Relaxed structures: Cmcm Pd3S(001) on Fm-3m Ir(100)

3 cells of Pd3S(001) on 8 of Ir(100), with [010] along [011]; the film is strained by +1.1% and −1.9% in the plane and +0.7% along its normal. The learned potential PET-MAD placed the film on the substrate, for up to three pairs of terminations. DFT then relaxed up to 6 Å on each side of the interface, with the rest of the substrate held and the rest of the film rigid, and the same atoms of each slab alone.

The interface (56 Ir, 36 Pd and 12 S atoms), relaxed in r2SCAN+rVV10:
104
Lattice="-5.4201 0 0 -2.71 -10.8402 0 0 0 38.4" pbc="T T F"
Ir -5.415 -8.136 7.045
Ir -2.705 -8.136 7.045
Ir -5.415 -5.426 7.045
Ir -2.705 -5.426 7.045
Ir -5.415 -2.716 7.045
Ir -2.705 -2.716 7.045
Ir -5.415 -0.006 7.045
Ir -2.705 -0.006 7.045
Ir -6.772 -9.489 8.87
Ir -4.062 -9.489 8.87
Ir -6.772 -6.779 8.87
Ir -4.062 -6.779 8.87
Ir -4.062 -4.069 8.87
Ir -1.352 -4.069 8.87
Ir -4.062 -1.359 8.87
Ir -1.352 -1.359 8.87
Ir -5.419 -8.132 10.798
Ir -2.709 -8.132 10.798
Ir -5.419 -5.421 10.798
Ir -2.709 -5.421 10.798
Ir -5.419 -2.711 10.798
Ir -2.709 -2.711 10.798
Ir -5.419 -0.001 10.798
Ir -2.709 -0.001 10.798
Ir -6.775 -9.485 12.729
Ir -4.065 -9.485 12.729
Ir -6.775 -6.775 12.729
Ir -4.065 -6.775 12.729
Ir -4.065 -4.065 12.729
Ir -1.355 -4.065 12.729
Ir -4.065 -1.355 12.729
Ir -1.355 -1.355 12.729
Ir -5.428 -8.128 14.637
Ir -2.7 -8.125 14.639
Ir -5.415 -5.419 14.646
Ir -2.712 -5.417 14.645
Ir -5.413 -2.715 14.647
Ir -2.712 -2.712 14.645
Ir -2.698 -0.009 14.64
Ir -0.007 -0.001 14.637
Ir -6.772 -9.501 16.544
Ir -4.064 -9.472 16.542
Ir -6.769 -6.762 16.577
Ir -4.055 -6.781 16.586
Ir -4.078 -4.065 16.593
Ir -1.379 -4.064 16.57
Ir -4.055 -1.353 16.59
Ir -1.347 -1.369 16.581
Ir -5.398 -10.798 18.409
Ir -2.687 -8.171 18.406
Ir -5.418 -8.12 18.405
Ir -5.424 -5.423 18.44
Ir -2.707 -5.406 18.437
Ir -5.422 -2.71 18.447
Ir -2.705 -2.731 18.438
Ir -5.42 -0.01 18.407
Pd -4.028 -6.88 20.238
Pd -4.02 -1.25 20.24
Pd -1.357 -4.076 20.355
Pd -3.984 -9.69 20.497
Pd -6.691 -9.284 20.487
S -2.422 -7.701 21.7
S -2.409 -0.451 21.708
S -5.058 -4.071 21.934
Pd -6.004 -6.34 21.975
Pd -0.572 -1.816 21.975
Pd -3.216 -5.439 22.24
Pd -3.198 -2.719 22.216
Pd -4.051 -7.937 23.262
Pd -4.041 -0.232 23.271
Pd -1.235 -4.08 23.548
S -5.668 -7.73 24.907
Pd -2.14 -6.332 24.921
Pd -2.135 -1.833 24.928
S -0.245 -0.436 24.908
Pd -4.869 -9.926 25.009
Pd -7.579 -9.078 25.007
Pd -4.818 -5.543 24.973
S -2.989 -4.082 25.045
Pd -4.817 -2.62 24.97
Pd -3.987 -7.695 26.549
Pd -1.277 -4.081 26.549
Pd -3.987 -0.468 26.549
Pd -3.163 -9.906 28.133
Pd -5.877 -9.09 28.129
S -2.306 -7.687 28.113
Pd -5.873 -6.292 28.133
Pd -3.167 -5.477 28.129
S -5.017 -4.074 28.113
Pd -3.163 -2.679 28.133
Pd -5.877 -1.863 28.129
S -2.306 -0.461 28.113
Pd -3.957 -7.695 29.714
Pd -1.247 -4.081 29.714
Pd -3.957 -0.468 29.714
Pd -4.711 -9.912 31.168
Pd -7.422 -9.093 31.161
Pd -2.001 -6.299 31.168
Pd -4.712 -5.479 31.161
Pd -4.711 -2.685 31.168
Pd -2.002 -1.866 31.161
S -5.585 -7.698 31.384
S -2.875 -4.085 31.384
S -0.165 -0.471 31.384

The strained slab of Cmcm Pd3S(001) alone (36 Pd and 12 S atoms), relaxed in r2SCAN+rVV10:
48
Lattice="-5.4201 0 0 -2.71 -10.8402 0 0 0 24" pbc="T T F"
Pd -4.135 -7.695 6.477
Pd -1.425 -4.081 6.477
Pd -4.135 -0.468 6.477
S -2.388 -7.712 7.842
S -5.098 -4.099 7.842
S -2.388 -0.485 7.842
Pd -3.262 -9.925 7.964
Pd -5.959 -9.094 7.981
Pd -5.972 -6.312 7.964
Pd -3.248 -5.48 7.981
Pd -3.262 -2.698 7.964
Pd -0.538 -1.867 7.981
Pd -4.02 -7.699 9.503
Pd -1.31 -4.086 9.503
Pd -4.02 -0.473 9.503
Pd -4.843 -9.914 11.058
Pd -7.551 -9.1 11.068
S -5.677 -7.701 11.094
Pd -2.133 -6.3 11.058
Pd -4.841 -5.487 11.068
S -2.967 -4.087 11.094
Pd -4.843 -2.687 11.058
Pd -2.131 -1.874 11.068
S -0.257 -0.474 11.094
Pd -3.98 -7.699 12.659
Pd -1.27 -4.085 12.659
Pd -3.98 -0.472 12.659
Pd -3.155 -9.91 14.242
Pd -5.87 -9.094 14.238
S -2.299 -7.691 14.223
Pd -5.865 -6.296 14.242
Pd -3.16 -5.481 14.238
S -5.009 -4.078 14.223
Pd -3.155 -2.683 14.242
Pd -5.87 -1.867 14.238
S -2.299 -0.465 14.223
Pd -3.949 -7.699 15.823
Pd -1.239 -4.085 15.823
Pd -3.949 -0.472 15.823
Pd -4.704 -9.916 17.278
Pd -7.415 -9.097 17.27
Pd -1.994 -6.303 17.278
Pd -4.705 -5.484 17.27
Pd -4.704 -2.689 17.278
Pd -1.995 -1.87 17.27
S -5.578 -7.702 17.493
S -2.868 -4.089 17.493
S -0.158 -0.475 17.493

The interface (56 Ir, 36 Pd and 12 S atoms), relaxed in r2SCAN+rVV10:
104
Lattice="-5.4201 0 0 -2.71 -10.8402 0 0 0 38.4" pbc="T T F"
Ir -5.415 -8.136 6.989
Ir -2.705 -8.136 6.989
Ir -5.415 -5.426 6.989
Ir -2.705 -5.426 6.989
Ir -5.415 -2.716 6.989
Ir -2.705 -2.716 6.989
Ir -5.415 -0.006 6.989
Ir -2.705 -0.006 6.989
Ir -6.772 -9.489 8.813
Ir -4.062 -9.489 8.813
Ir -6.772 -6.779 8.813
Ir -4.062 -6.779 8.813
Ir -4.062 -4.069 8.813
Ir -1.352 -4.069 8.813
Ir -4.062 -1.359 8.813
Ir -1.352 -1.359 8.813
Ir -5.419 -8.132 10.741
Ir -2.709 -8.132 10.741
Ir -5.419 -5.421 10.741
Ir -2.709 -5.421 10.741
Ir -5.419 -2.711 10.741
Ir -2.709 -2.711 10.741
Ir -5.419 -0.001 10.741
Ir -2.709 -0.001 10.741
Ir -6.775 -9.485 12.673
Ir -4.065 -9.485 12.673
Ir -6.775 -6.775 12.673
Ir -4.065 -6.775 12.673
Ir -4.065 -4.065 12.673
Ir -1.355 -4.065 12.673
Ir -4.065 -1.355 12.673
Ir -1.355 -1.355 12.673
Ir -5.423 -10.835 14.584
Ir -5.419 -8.126 14.601
Ir -2.706 -8.125 14.588
Ir -5.419 -5.424 14.587
Ir -2.708 -5.423 14.601
Ir -5.418 -2.709 14.582
Ir -2.712 -2.715 14.585
Ir -5.418 -0.001 14.582
Ir -6.786 -9.473 16.513
Ir -4.067 -9.48 16.507
Ir -6.794 -6.77 16.541
Ir -4.083 -6.78 16.543
Ir -4.077 -4.079 16.511
Ir -1.358 -4.071 16.507
Ir -4.064 -1.355 16.487
Ir -1.344 -1.357 16.497
Ir -5.406 -2.679 18.336
Ir -5.405 -0.032 18.335
Ir -5.429 -8.18 18.367
Ir -2.753 -8.166 18.436
Ir -5.463 -5.384 18.438
Ir -2.721 -5.372 18.367
Ir -2.687 -2.706 18.372
Ir -2.686 -0.005 18.369
S -2.984 -1.361 20.354
Pd -6.602 -9.918 20.55
Pd -6.687 -7.12 20.498
Pd -3.982 -6.468 20.483
Pd -3.895 -3.672 20.533
S -3.072 -8.626 20.671
S -5.792 -4.949 20.674
Pd -3.889 -10.787 20.764
Pd -1.189 -2.791 20.765
Pd -4.638 -1.38 22.042
Pd -4.822 -8.513 22.169
Pd -2.121 -5.072 22.168
Pd -5.585 -3.568 23.645
Pd -5.571 -10.811 23.682
Pd -2.872 -10.02 23.652
Pd -2.856 -2.775 23.693
S -0.948 -1.373 23.662
S -6.447 -8.603 23.774
Pd -2.897 -7.208 23.777
Pd -5.605 -6.379 23.781
S -3.739 -4.983 23.778
Pd -4.731 -8.601 25.307
Pd -2.021 -4.987 25.307
Pd -4.731 -1.374 25.307
Pd -3.903 -10.811 26.883
Pd -6.617 -9.997 26.877
S -3.043 -8.593 26.875
Pd -6.613 -7.198 26.883
Pd -3.907 -6.384 26.877
S -5.753 -4.98 26.875
Pd -3.903 -3.584 26.883
Pd -1.197 -2.771 26.877
S -3.043 -1.367 26.875
Pd -4.723 -8.598 28.459
Pd -2.013 -4.985 28.459
Pd -4.723 -1.372 28.459
Pd -5.495 -10.816 29.988
Pd -2.787 -10.001 29.985
Pd -2.784 -7.202 29.988
Pd -5.497 -6.387 29.985
Pd -5.495 -3.589 29.988
Pd -2.787 -2.774 29.985
S -6.388 -8.604 30.12
S -3.678 -4.99 30.12
S -0.968 -1.377 30.12
Pd -4.602 -8.599 31.46
Pd -1.892 -4.986 31.46
Pd -4.602 -1.372 31.46

The strained slab of Cmcm Pd3S(001) alone (36 Pd and 12 S atoms), relaxed in r2SCAN+rVV10:
48
Lattice="-5.4201 0 0 -2.71 -10.8402 0 0 0 24" pbc="T T F"
S -3.186 -8.608 6.433
S -5.896 -4.994 6.433
S -3.186 -1.381 6.433
Pd -4.05 -10.829 6.803
Pd -6.756 -9.997 6.794
Pd -6.76 -7.216 6.803
Pd -4.046 -6.384 6.794
Pd -4.05 -3.603 6.803
Pd -1.336 -2.771 6.794
Pd -4.781 -8.602 8.179
Pd -2.071 -4.989 8.179
Pd -4.781 -1.376 8.179
Pd -5.577 -10.817 9.702
Pd -2.864 -10 9.711
Pd -2.867 -7.203 9.702
Pd -5.574 -6.387 9.711
Pd -5.577 -3.59 9.702
Pd -2.864 -2.773 9.71
S -6.403 -8.601 9.806
S -3.692 -4.987 9.806
S -0.983 -1.374 9.806
Pd -4.699 -8.602 11.345
Pd -1.989 -4.989 11.345
Pd -4.699 -1.375 11.345
Pd -3.871 -10.813 12.922
Pd -6.585 -9.999 12.915
S -3.011 -8.595 12.913
Pd -6.581 -7.199 12.922
Pd -3.875 -6.385 12.915
S -5.721 -4.981 12.913
Pd -3.871 -3.586 12.922
Pd -1.165 -2.772 12.915
S -3.011 -1.368 12.913
Pd -4.691 -8.6 14.497
Pd -1.981 -4.986 14.497
Pd -4.691 -1.373 14.497
Pd -5.462 -10.817 16.027
Pd -2.755 -10.002 16.023
Pd -2.752 -7.204 16.027
Pd -5.465 -6.389 16.023
Pd -5.462 -3.59 16.027
Pd -2.755 -2.775 16.023
S -6.356 -8.605 16.159
S -3.646 -4.992 16.159
S -0.936 -1.378 16.159
Pd -4.57 -8.6 17.498
Pd -1.86 -4.987 17.498
Pd -4.57 -1.373 17.498
